Relaxed surfaces of Y17Zr20N40 (R-3m)

Miller indices refer to the conventional cell with roughly a = 6.6 Å, c = 82.0 Å. A slab's termination, or an adsorbate's site, needn't be the most stable one. Unless it was free, the lattice is the bulk crystal's, which may come from another functional.

A (1 0 -1 10) slab (120 N, 51 Y and 60 Zr atoms), relaxed in r2SCAN with the first 77 atoms held:
231
Lattice="6.6549 0 0 0 33.5122 0 0 0 27.5821" pbc="T T F"
N 1.582 1.892 12.372
N 5.073 1.892 12.372
Zr 3.327 30.455 12.376
N 1.66 8.46 12.522
N 4.995 8.46 12.522
N 1.664 15.169 12.52
N 4.991 15.169 12.52
N 1.664 21.87 12.521
N 4.991 21.87 12.521
Zr 0 30.208 12.496
Y 0 0 12.582
N 1.671 4.989 12.603
N 4.984 4.989 12.603
Y 0 6.69 12.59
Y 3.327 6.651 12.608
Zr 0 10.06 12.579
Zr 3.327 10.053 12.582
N 1.664 11.642 12.642
N 4.991 11.642 12.642
Y 0 13.402 12.584
Y 3.327 13.401 12.583
Zr 0 16.756 12.582
Zr 3.327 16.756 12.582
N 1.664 18.343 12.644
N 4.991 18.343 12.644
Y 0 20.111 12.579
Y 3.327 20.111 12.58
Zr 0 23.453 12.584
Zr 3.327 23.459 12.581
N 1.66 25.052 12.641
N 4.995 25.052 12.641
Y 0 26.822 12.573
Y 3.327 26.861 12.556
N 1.671 28.523 12.56
N 4.984 28.523 12.56
Zr 0 3.304 12.667
Zr 3.327 3.057 12.787
N 1.582 31.62 12.791
N 5.073 31.62 12.791
N 0 3.709 14.676
N 3.327 3.625 14.849
N 3.327 6.708 14.922
N 0 10.121 14.879
N 3.327 10.115 14.888
Zr 1.663 11.711 14.939
Zr 4.992 11.711 14.939
Y 1.663 15.054 14.945
Y 4.992 15.054 14.945
N 0 16.821 14.88
N 3.327 16.821 14.881
Zr 1.664 18.408 14.943
Zr 4.991 18.408 14.943
Y 1.664 21.762 14.94
Y 4.991 21.762 14.94
N 0 23.521 14.882
N 3.327 23.522 14.882
Zr 1.665 25.105 14.947
Zr 4.99 25.105 14.947
Y 1.671 28.506 14.907
Y 4.984 28.506 14.907
N 3.327 30.168 14.911
Zr 1.701 31.897 14.91
Zr 4.954 31.897 14.91
Zr 1.626 4.919 14.976
Zr 5.028 4.919 14.976
N 0 6.648 14.975
Y 1.657 8.31 14.979
Y 4.998 8.31 14.979
N 0 13.294 15.003
N 3.327 13.295 15.003
N 0 19.995 15.005
N 3.327 19.995 15.005
N 0 26.701 14.997
N 3.327 26.695 15.006
N 0 30.108 14.963
N 0 33.191 15.036
N 3.327 33.107 15.21
Y 0 3.275 7.818
Y 3.327 3.39 7.825
N 1.664 18.581 7.847
N 4.991 18.581 7.847
Y 0 23.481 7.838
Y 3.327 23.467 7.847
N 1.8 32.183 7.768
N 4.855 32.183 7.768
Zr 3.327 0.126 7.949
N 1.694 1.791 7.914
N 4.961 1.791 7.914
N 1.672 5.283 7.875
N 4.983 5.283 7.875
N 1.663 8.354 7.931
N 4.992 8.354 7.931
Y 0 10.105 7.862
Y 3.327 10.111 7.866
N 1.663 11.9 7.852
N 4.992 11.9 7.852
N 1.664 15.025 7.913
N 4.991 15.025 7.913
Y 0 16.783 7.863
Y 3.327 16.783 7.863
N 1.665 21.695 7.916
N 4.99 21.695 7.916
N 1.655 25.188 7.875
N 5 25.188 7.875
Zr 0 6.755 8.029
Zr 3.327 6.777 8.026
Zr 0 13.46 8.022
Zr 3.327 13.462 8.023
Zr 0 20.135 8.021
Zr 3.327 20.133 8.022
Zr 0 26.912 8.024
Y 3.327 30.545 8.023
Zr 3.327 26.843 8.052
N 1.717 28.204 8.072
N 4.938 28.204 8.072
Zr 0 33.127 8.19
N 3.327 0.417 9.954
N 0 3.383 10.119
N 0 6.802 10.134
N 3.327 6.81 10.128
N 0 13.508 10.135
N 3.327 13.509 10.135
N 0 20.189 10.136
N 3.327 20.188 10.137
N 0 26.852 10.125
N 0 0.292 10.183
Zr 1.691 1.615 10.225
Zr 4.964 1.615 10.225
N 3.327 3.36 10.18
Zr 1.663 8.461 10.243
Zr 4.992 8.461 10.243
N 0 10.01 10.219
N 3.327 10.011 10.221
Zr 1.663 15.142 10.237
Zr 4.992 15.142 10.237
N 0 16.698 10.222
N 3.327 16.698 10.223
Y 1.663 18.418 10.25
Y 4.992 18.418 10.25
Zr 1.662 21.821 10.237
Zr 4.992 21.821 10.237
N 0 23.379 10.212
N 3.327 23.381 10.215
Y 1.66 25.085 10.248
Y 4.994 25.085 10.248
N 3.327 26.827 10.169
Zr 1.632 28.622 10.178
Zr 5.023 28.622 10.178
Y 1.669 4.965 10.265
Y 4.985 4.965 10.265
Y 1.664 11.725 10.252
Y 4.99 11.725 10.252
N 3.327 29.914 10.299
N 0 29.81 10.468
N 1.744 5.231 17.094
N 4.91 5.231 17.094
Zr 0 0.226 17.218
Zr 3.327 33.502 17.233
Y 0 10.057 17.285
Y 3.327 10.072 17.287
N 1.662 11.793 17.305
N 4.992 11.793 17.305
Zr 0 13.354 17.281
Zr 3.327 13.358 17.28
Y 0 16.751 17.271
Y 3.327 16.751 17.271
N 1.664 18.469 17.3
N 4.991 18.469 17.3
Zr 0 20.024 17.285
Zr 3.327 20.022 17.285
Y 0 23.429 17.271
Y 3.327 23.429 17.271
N 1.664 25.143 17.302
N 4.991 25.143 17.302
Zr 0 26.693 17.271
Zr 3.327 26.685 17.275
Y 0 30.209 17.269
Y 3.327 30.152 17.271
N 1.69 31.771 17.324
N 4.964 31.771 17.324
Y 3.327 3.236 17.406
Zr 3.327 6.58 17.413
N 1.667 8.332 17.368
N 4.988 8.332 17.368
N 1.664 14.982 17.383
N 4.991 14.982 17.383
N 1.664 21.651 17.385
N 4.991 21.651 17.385
N 1.661 28.334 17.389
N 4.993 28.334 17.389
N 1.738 1.367 17.542
N 4.917 1.367 17.542
Zr 0 6.376 17.476
N 0 7.084 19.432
N 3.327 7.132 19.435
Zr 1.656 8.318 19.507
Zr 4.998 8.318 19.507
Zr 1.664 15.046 19.498
Zr 4.991 15.046 19.498
Zr 1.664 21.696 19.501
Zr 4.991 21.696 19.501
Zr 1.661 28.372 19.495
Zr 4.994 28.372 19.495
N 0 33.247 19.453
N 3.327 2.783 19.562
N 0 10.066 19.642
N 3.327 10.083 19.645
N 0 13.503 19.595
N 3.327 13.504 19.595
N 0 20.138 19.612
N 3.327 20.138 19.612
N 0 26.772 19.582
N 3.327 26.773 19.584
N 3.327 29.816 19.624
Zr 1.667 1.578 19.692
Zr 4.987 1.578 19.692
Y 1.664 11.706 19.69
Y 4.991 11.706 19.69
N 0 16.596 19.674
N 3.327 16.597 19.674
Y 1.664 18.386 19.661
Y 4.991 18.386 19.661
N 0 23.256 19.671
N 3.327 23.256 19.672
Y 1.663 25.037 19.661
Y 4.991 25.037 19.661
N 0 29.819 19.651
Y 1.661 31.789 19.673
Y 4.994 31.789 19.673
N 3.327 33.29 19.772
N 0 2.425 20.34

A (0001) slab (80 N, 34 Y and 40 Zr atoms), relaxed in r2SCAN:
154
Lattice="6.6549 0 0 0 11.5266 0 0 0 42.7592" pbc="T T F"
Y 0 11.513 7.976
N 0 1.726 9.279
N 1.531 10.646 9.276
N 5.123 10.646 9.276
N 1.647 4.774 9.412
N 5.008 4.774 9.412
N 0 7.695 9.444
N 3.327 7.741 9.412
N 3.327 1.888 9.475
Zr 0 3.82 10.145
Zr 3.327 9.62 10.114
Zr 3.327 3.846 10.184
Zr 1.664 6.702 10.165
Zr 4.991 6.702 10.165
Zr 1.727 1.008 10.394
Zr 4.928 1.008 10.394
Zr 0 9.502 10.379
N 3.327 0.001 11.728
N 0 5.743 11.736
N 3.327 5.76 11.733
N 1.661 8.691 11.714
N 4.994 8.691 11.714
N 1.648 2.833 11.752
N 5.007 2.833 11.752
N 0 11.525 11.846
Y 1.662 4.796 13.04
Y 4.993 4.796 13.04
Y 3.327 7.682 13.035
Y 0 1.921 13.13
Y 0 7.653 13.086
Y 1.666 10.561 13.121
Y 4.988 10.561 13.121
Y 3.327 1.938 13.162
N 1.67 0.957 14.641
N 4.985 0.957 14.641
N 3.327 3.847 14.611
N 0 3.851 14.625
N 1.664 6.724 14.594
N 4.991 6.724 14.594
N 0 9.59 14.626
N 3.327 9.59 14.627
Zr 0 0.001 15.908
Zr 3.327 0.001 15.908
Zr 1.663 2.886 15.901
Zr 4.992 2.886 15.901
Zr 0 5.755 15.877
Zr 3.327 5.757 15.866
Zr 1.665 8.637 15.884
Zr 4.99 8.637 15.884
N 0 7.678 17.146
N 3.327 7.68 17.146
N 0 1.921 17.163
N 3.327 1.923 17.162
N 1.663 4.806 17.15
N 4.992 4.806 17.15
N 1.663 10.557 17.158
N 4.991 10.557 17.158
Y 1.663 0.958 18.637
Y 4.992 0.958 18.637
Y 0 3.842 18.629
Y 3.327 3.843 18.63
Y 1.664 6.722 18.627
Y 4.991 6.722 18.627
Y 0 9.602 18.634
Y 3.327 9.602 18.634
N 0 0 20.117
N 3.327 -0.001 20.116
N 1.664 2.883 20.113
N 4.991 2.883 20.113
N 0 5.765 20.11
N 3.327 5.763 20.109
N 1.663 8.644 20.113
N 4.991 8.644 20.113
Zr 0 1.921 21.38
Zr 3.327 1.921 21.38
Zr 1.664 4.805 21.379
Zr 4.991 4.805 21.379
Zr 0 7.684 21.38
Zr 3.327 7.684 21.38
Zr 1.664 10.564 21.38
Zr 4.991 10.564 21.38
N 1.664 0.96 22.646
N 4.991 0.96 22.646
N 0 3.842 22.642
N 3.327 3.843 22.643
N 1.663 6.725 22.647
N 4.991 6.725 22.647
N 0 9.604 22.649
N 3.327 9.606 22.65
Y 0 0 24.13
Y 1.663 2.884 24.122
Y 4.992 2.884 24.122
Y 0 5.767 24.125
Y 3.327 5.767 24.125
Y 1.664 8.647 24.132
Y 4.991 8.647 24.132
Y 3.327 11.525 24.129
N 0 1.921 25.597
N 3.327 1.919 25.598
N 1.663 4.811 25.601
N 4.991 4.811 25.601
N 0 7.691 25.613
N 3.327 7.689 25.613
N 1.663 10.562 25.609
N 4.992 10.562 25.609
Zr 1.663 0.956 26.858
Zr 4.992 0.956 26.858
Zr 0 3.841 26.852
Zr 3.327 3.841 26.851
Zr 1.665 6.731 26.875
Zr 4.99 6.731 26.875
Zr 0 9.614 26.882
Zr 3.327 9.611 26.893
N 1.67 2.886 28.119
N 4.985 2.886 28.119
N 0 5.779 28.133
N 3.327 5.778 28.132
N 0 11.518 28.134
N 3.327 11.522 28.149
N 1.664 8.644 28.165
N 4.991 8.644 28.165
Y 0 1.921 29.629
Y 3.327 1.904 29.598
Y 1.666 4.808 29.639
Y 4.988 4.808 29.639
Y 0 7.716 29.673
Y 3.327 7.687 29.724
Y 1.662 10.573 29.719
Y 4.993 10.573 29.719
N 0 3.844 30.913
N 1.648 1.009 31.007
N 5.007 1.009 31.007
N 3.327 3.842 31.031
N 1.661 6.677 31.045
N 4.994 6.677 31.045
N 0 9.626 31.023
N 3.327 9.609 31.026
Zr 1.727 2.834 32.365
Zr 4.928 2.834 32.365
Zr 0 5.867 32.38
Zr 0 0.022 32.614
Zr 3.327 5.749 32.645
Zr 1.664 8.666 32.594
Zr 4.991 8.666 32.594
Zr 3.327 11.522 32.576
N 3.327 1.954 33.284
N 3.327 7.627 33.347
N 0 7.673 33.316
N 1.647 10.595 33.347
N 5.008 10.595 33.347
N 0 2.116 33.48
N 1.531 4.722 33.484
N 5.123 4.722 33.484
Y 0 3.856 34.783

A (10-17) slab (80 N, 34 Y and 40 Zr atoms), relaxed in r2SCAN with the first 60 atoms held:
154
Lattice="6.6549 0 0 -3.3274 30.5752 0 0 0 25.6518" pbc="T T F"
Zr 3.327 25.959 10.914
N 0 12.744 10.968
N 3.327 12.745 10.968
N -1.671 27.896 11.03
N 1.671 27.896 11.03
Zr 1.665 14.3 11.276
Zr 4.99 14.3 11.276
Y 3.327 29.538 11.291
Y 0 29.579 11.28
N 1.667 0.763 11.485
N 4.987 0.763 11.485
N 0 15.868 11.573
N 3.327 15.861 11.581
Zr 0 2.328 11.791
Zr 3.327 2.335 11.789
Y -1.671 17.666 11.762
Y 1.671 17.666 11.762
N 3.327 19.307 12.023
N 1.664 3.889 12.096
N 4.991 3.889 12.096
N 0 19.24 12.065
Y 0 5.636 12.31
Y 3.327 5.636 12.31
Zr -1.701 21.016 12.289
Zr 1.701 21.016 12.289
N 1.664 7.392 12.52
N 4.991 7.392 12.52
N 0 22.274 12.613
Zr 0 8.951 12.826
Zr 3.327 8.951 12.826
N 3.327 22.164 12.772
N 0 26.312 12.88
N 3.327 26.202 13.039
N 1.664 10.509 13.132
N 4.991 10.509 13.132
Y 0 12.265 13.342
Y 3.327 12.265 13.342
Zr -1.626 27.461 13.363
Zr 1.626 27.461 13.363
N 1.664 14.012 13.556
N 4.991 14.012 13.556
N 0 29.169 13.629
N 3.327 29.237 13.587
Y 1.671 0.235 13.89
Y 4.984 0.235 13.89
Zr 0 15.573 13.861
Zr 3.327 15.566 13.863
N 0 2.033 14.079
N 3.327 2.04 14.071
N -1.667 17.138 14.166
N 1.667 17.138 14.166
Zr 1.665 3.602 14.375
Zr 4.99 3.602 14.375
Y 0 18.938 14.361
Y 3.327 18.897 14.372
N -1.656 20.58 14.622
N 1.656 20.58 14.622
N 0 5.157 14.684
N 3.327 5.156 14.684
Zr 0 22.517 14.738
N 3.327 24.144 7.491
Zr 3.327 6.796 7.797
N 1.839 8.121 8.048
N 4.816 8.121 8.048
Y 0 9.632 8.149
N 0 23.766 8.13
Y 3.327 9.894 8.234
Zr -1.683 24.973 8.202
Zr 1.683 24.973 8.202
N 0 26.783 8.428
N 1.627 11.503 8.464
N 5.028 11.503 8.464
N 3.327 26.755 8.651
Y -1.678 28.237 8.702
Y 1.678 28.237 8.702
Zr 0 12.978 8.855
Zr 3.327 13.063 8.874
N 1.67 14.565 8.998
N 4.984 14.565 8.998
N 0 30.193 9.022
N 3.327 30.193 9.007
Y 0 16.305 9.217
Y 3.327 16.347 9.218
Zr 1.667 1.027 9.358
Zr 4.988 1.027 9.358
N 0 2.62 9.523
N -1.668 18.024 9.468
N 1.668 18.024 9.468
N 3.327 2.578 9.575
Y 1.646 4.313 9.678
Y 5.009 4.313 9.678
N 3.327 6.149 9.817
Zr 0 19.601 9.864
Zr 3.327 19.74 9.853
N 0 6.08 10.048
N -1.602 20.927 10.136
N 1.602 20.927 10.136
Zr 1.61 7.663 10.249
Zr 5.045 7.663 10.249
Y 0 23.035 10.186
N -1.589 24.87 10.354
N 1.589 24.87 10.354
N 0 9.241 10.454
N 3.327 9.273 10.533
Y 1.657 10.952 10.808
Y 4.998 10.952 10.808
Zr 0 26.207 10.819
Y 1.671 6.949 14.843
Y 4.984 6.949 14.843
Zr 3.327 22.269 14.833
N 0 8.63 15.119
N 3.327 8.659 15.199
N -1.738 23.605 15.298
N 1.738 23.605 15.298
Zr 1.717 10.238 15.403
Zr 4.937 10.238 15.403
Y 3.327 25.441 15.465
N -1.728 27.55 15.516
N 1.728 27.55 15.516
N 3.327 11.821 15.604
N 0 11.753 15.835
Zr 0 28.745 15.796
Zr 3.327 28.869 15.79
Y 1.681 13.588 15.973
Y 4.974 13.588 15.973
N 0 15.324 16.076
N 3.327 15.282 16.129
N -1.653 30.452 16.184
N 1.653 30.452 16.184
Zr -1.656 16.874 16.294
Zr 1.656 16.874 16.294
Y 0 1.58 16.424
Y 3.327 1.569 16.444
N 3.327 18.282 16.623
N 1.658 3.337 16.653
N 4.997 3.337 16.653
N 0 18.284 16.652
Zr 0 4.843 16.777
Zr 3.327 4.918 16.797
Y -1.65 20.24 16.951
Y 1.65 20.24 16.951
N 0 21.721 17
N 1.7 6.398 17.188
N 4.955 6.398 17.188
N 3.327 21.692 17.224
Y 0 8.008 17.417
Y 3.327 8.267 17.503
Zr -1.645 23.504 17.45
Zr 1.645 23.504 17.45
N 3.327 24.71 17.521
N 1.489 9.78 17.605
N 5.166 9.78 17.605
Zr 0 11.105 17.855
N 0 24.333 18.161

A (10-17) slab (160 N, 68 Y and 80 Zr atoms), relaxed in r2SCAN with the first 118 atoms held:
308
Lattice="13.3097 0 0 -3.3274 30.5752 0 0 0 25.6518" pbc="T T F"
N 0 6.199 11.041
N 6.655 6.199 11.041
N 3.327 6.266 10.999
N 9.982 6.266 10.999
N -1.664 21.617 10.968
N 1.664 21.617 10.968
N 4.991 21.617 10.968
N 8.319 21.617 10.968
Y 1.657 7.84 11.302
Y 4.998 7.84 11.302
Y 8.312 7.84 11.302
Y 11.653 7.84 11.302
Zr 0 23.171 11.275
Zr 3.327 23.177 11.273
Zr 6.655 23.171 11.275
Zr 9.982 23.177 11.273
N 0 9.645 11.483
N 3.327 9.638 11.491
N 6.655 9.645 11.483
N 9.982 9.638 11.491
N -1.66 24.743 11.578
N 1.66 24.743 11.578
N 4.995 24.743 11.578
N 8.315 24.743 11.578
Zr 1.663 11.206 11.787
Zr 4.992 11.206 11.787
Zr 8.318 11.206 11.787
Zr 11.647 11.206 11.787
Y 0 26.502 11.784
Y 3.327 26.543 11.773
Y 6.655 26.502 11.784
Y 9.982 26.543 11.773
N -1.671 28.185 12.034
N 1.671 28.185 12.034
N 4.984 28.185 12.034
N 8.326 28.185 12.034
N 0 12.761 12.096
N 3.327 12.761 12.096
N 6.655 12.761 12.096
N 9.982 12.761 12.096
Zr 0 29.859 12.231
Zr 6.655 29.859 12.231
Zr 3.327 30.122 12.15
Zr 9.982 30.122 12.15
Y 1.663 14.508 12.31
Y 4.992 14.508 12.31
Y 8.318 14.508 12.31
Y 11.646 14.508 12.31
N 0 16.265 12.519
N 3.327 16.264 12.52
N 6.655 16.265 12.519
N 9.982 16.264 12.52
N 1.745 0.633 12.74
N 4.909 0.633 12.74
N 8.4 0.633 12.74
N 11.564 0.633 12.74
Y 3.327 2.535 12.826
Y 9.982 2.535 12.826
Zr -1.664 17.822 12.826
Zr 1.664 17.822 12.826
Zr 4.991 17.822 12.826
Zr 8.319 17.822 12.826
N 1.745 4.437 12.911
N 4.909 4.437 12.911
N 8.4 4.437 12.911
N 11.564 4.437 12.911
N 0 19.381 13.132
N 3.327 19.38 13.133
N 6.655 19.381 13.132
N 9.982 19.38 13.133
Y -1.664 21.137 13.342
Y 1.664 21.137 13.342
Y 4.991 21.137 13.342
Y 8.319 21.137 13.342
Zr 3.327 5.786 13.421
Zr 9.982 5.786 13.421
Zr 0 5.523 13.502
Zr 6.655 5.523 13.502
N 1.656 7.46 13.618
N 4.998 7.46 13.618
N 8.311 7.46 13.618
N 11.653 7.46 13.618
N 0 22.884 13.556
N 3.327 22.884 13.556
N 6.655 22.884 13.556
N 9.982 22.884 13.556
Y 0 9.102 13.879
Y 3.327 9.143 13.868
Y 6.655 9.102 13.879
Y 9.982 9.143 13.868
Zr -1.665 24.439 13.864
Zr 1.665 24.439 13.864
Zr 4.99 24.439 13.864
Zr 8.32 24.439 13.864
N 1.667 10.902 14.073
N 4.987 10.902 14.073
N 8.322 10.902 14.073
N 11.642 10.902 14.073
N 0 26.007 14.161
N 3.327 26 14.169
N 6.655 26.007 14.161
N 9.982 26 14.169
Y -1.671 27.805 14.35
Y 1.671 27.805 14.35
Y 4.984 27.805 14.35
Y 8.326 27.805 14.35
Zr 0 12.468 14.379
Zr 3.327 12.474 14.377
Zr 6.655 12.468 14.379
Zr 9.982 12.474 14.377
N 3.327 29.446 14.611
N 9.982 29.446 14.611
N 1.664 14.028 14.684
N 4.991 14.028 14.684
N 8.319 14.028 14.684
N 11.646 14.028 14.684
N 0 29.379 14.653
N 6.655 29.379 14.653
N 4.916 2.216 7.708
N 8.393 2.214 7.708
N 1.471 2.098 7.793
N 11.836 2.1 7.79
Zr -1.664 15.663 7.797
Zr 4.992 15.662 7.797
N -0.175 16.987 8.047
N 3.503 16.986 8.047
N 6.48 16.987 8.047
N 10.157 16.987 8.047
Y -0.002 0.618 8.079
Y 1.664 18.498 8.149
Y 8.319 18.496 8.149
Zr -0.001 3.562 8.183
Y -1.664 18.756 8.236
Y 4.991 18.756 8.235
Zr 6.654 3.095 8.252
Zr 3.303 3.027 8.371
Zr 10.004 3.027 8.37
N 1.63 5.129 8.49
N 11.679 5.13 8.492
N 0.038 20.367 8.464
N 3.292 20.369 8.464
N 6.69 20.367 8.464
N 9.945 20.365 8.464
N 4.975 5.046 8.552
N 8.335 5.045 8.552
Y 3.348 6.54 8.665
Y 6.655 6.497 8.666
Y 9.961 6.541 8.665
Y 0.001 6.693 8.671
Zr 1.662 21.844 8.855
Zr 8.319 21.839 8.855
Zr -1.663 21.918 8.875
Zr 4.991 21.923 8.874
N 1.652 8.5 9.013
N 4.992 8.485 9.003
N 8.319 8.487 9.01
N 11.657 8.499 9.007
N -0.002 23.415 8.998
N 3.334 23.421 9.001
N 6.644 23.415 8.999
N 9.988 23.413 8.995
Y -1.666 25.183 9.221
Y 1.663 25.19 9.211
Y 4.992 25.205 9.22
Y 8.321 25.169 9.21
Zr -0.005 9.934 9.37
Zr 3.335 9.899 9.366
Zr 6.649 9.887 9.354
Zr 9.985 9.898 9.366
N 1.667 11.496 9.522
N 8.318 11.488 9.522
N -0.017 26.835 9.461
N 3.324 26.845 9.464
N 6.676 26.834 9.461
N 9.979 26.827 9.467
N 4.992 11.445 9.575
N 11.64 11.454 9.576
Y 0.018 13.197 9.683
Y 3.31 13.185 9.676
Y 6.671 13.18 9.677
Y 9.964 13.185 9.675
N 4.992 15.019 9.819
N 11.646 15.021 9.818
Zr 1.673 28.535 9.846
Zr 4.981 28.541 9.844
Zr -1.627 28.463 9.876
Zr 8.283 28.457 9.877
N 1.665 14.954 10.049
N 8.318 14.952 10.05
N 9.983 29.776 9.995
N -0.019 29.671 10.134
N 3.328 29.722 10.115
N 6.672 29.67 10.134
N -0.001 3.388 10.215
Zr 0.054 16.534 10.249
Zr 3.274 16.532 10.248
Zr 6.709 16.532 10.249
Zr 9.928 16.532 10.249
N 6.655 3.288 10.328
N 3.302 3.234 10.526
N 10.007 3.233 10.526
N -1.664 18.141 10.534
N 1.664 18.111 10.453
N 4.991 18.141 10.532
N 8.319 18.111 10.453
Zr 1.638 4.51 10.749
Zr 5.036 4.451 10.728
Zr 8.272 4.451 10.729
Zr 11.672 4.51 10.749
Y 0.007 19.822 10.81
Y 3.32 19.822 10.809
Y 6.662 19.821 10.809
Y 9.976 19.823 10.81
Y -0.007 15.821 14.842
Y 3.335 15.823 14.842
Y 6.648 15.823 14.843
Y 9.989 15.823 14.842
Zr 1.638 0.56 14.903
Zr 5.036 0.619 14.923
Zr 8.272 0.619 14.923
Zr 11.671 0.559 14.903
N 3.302 1.836 15.126
N 10.007 1.836 15.126
N 1.663 17.504 15.119
N 8.319 17.504 15.119
N -1.663 17.533 15.199
N 4.991 17.534 15.199
N 6.655 1.782 15.324
N -0.001 1.681 15.437
Zr -0.054 19.113 15.403
Zr 3.382 19.113 15.403
Zr 6.601 19.112 15.403
Zr 10.036 19.111 15.403
N 6.655 5.923 15.537
N 3.308 5.974 15.518
N 10 5.975 15.518
N -1.663 20.691 15.603
N 4.991 20.693 15.602
N 0.001 5.868 15.657
Zr 5.001 7.11 15.805
Zr 8.309 7.104 15.808
Zr 1.7 7.181 15.776
Zr 11.61 7.188 15.774
N 1.665 20.626 15.833
N 8.318 20.624 15.834
Y 10 22.448 15.968
Y -0.017 22.46 15.975
Y 3.344 22.464 15.975
Y 6.637 22.46 15.976
N -1.66 24.149 16.13
N 1.665 24.2 16.077
N 4.99 24.157 16.13
N 8.313 24.191 16.076
N -0.003 8.818 16.185
N 3.311 8.81 16.191
N 6.652 8.8 16.188
N 10.004 8.811 16.191
Zr 0.008 25.746 16.286
Zr 6.658 25.746 16.286
Zr 9.977 25.711 16.281
Zr 3.322 25.758 16.298
Y 8.32 10.44 16.431
Y 1.662 10.462 16.431
Y 4.99 10.455 16.441
Y 11.648 10.476 16.441
N -1.675 27.145 16.639
N 8.329 27.146 16.646
N 1.664 27.16 16.648
N 4.991 27.158 16.642
N 0.006 12.232 16.656
N 3.325 12.23 16.653
N 6.661 12.224 16.651
N 9.972 12.23 16.653
Zr 1.664 13.727 16.777
Zr 8.318 13.721 16.778
Zr 4.99 13.801 16.797
Zr 11.646 13.805 16.797
Y 9.983 28.952 16.981
Y 0.02 29.105 16.987
Y 3.327 29.148 16.986
Y 6.634 29.104 16.987
N 4.975 0.023 17.099
N 8.335 0.024 17.1
N -0.037 15.28 17.187
N 3.365 15.278 17.188
N 6.62 15.275 17.188
N 10.017 15.278 17.188
N -1.697 30.516 17.162
N 8.351 30.515 17.16
Zr 3.303 2.043 17.281
Zr 10.004 2.043 17.282
Zr 6.654 1.975 17.4
Y 1.664 16.889 17.416
Y 8.319 16.888 17.417
Zr -0.001 1.508 17.468
Y -1.663 17.149 17.503
Y 4.991 17.148 17.503
Y -0.003 4.452 17.573
N 0.175 18.659 17.605
N 3.153 18.658 17.605
N 6.829 18.657 17.606
N 9.807 18.658 17.605
N 4.916 2.854 17.944
N 8.393 2.856 17.944
N 1.471 2.972 17.859
N 11.836 2.97 17.862
Zr 1.665 19.983 17.855
Zr 8.318 19.981 17.855
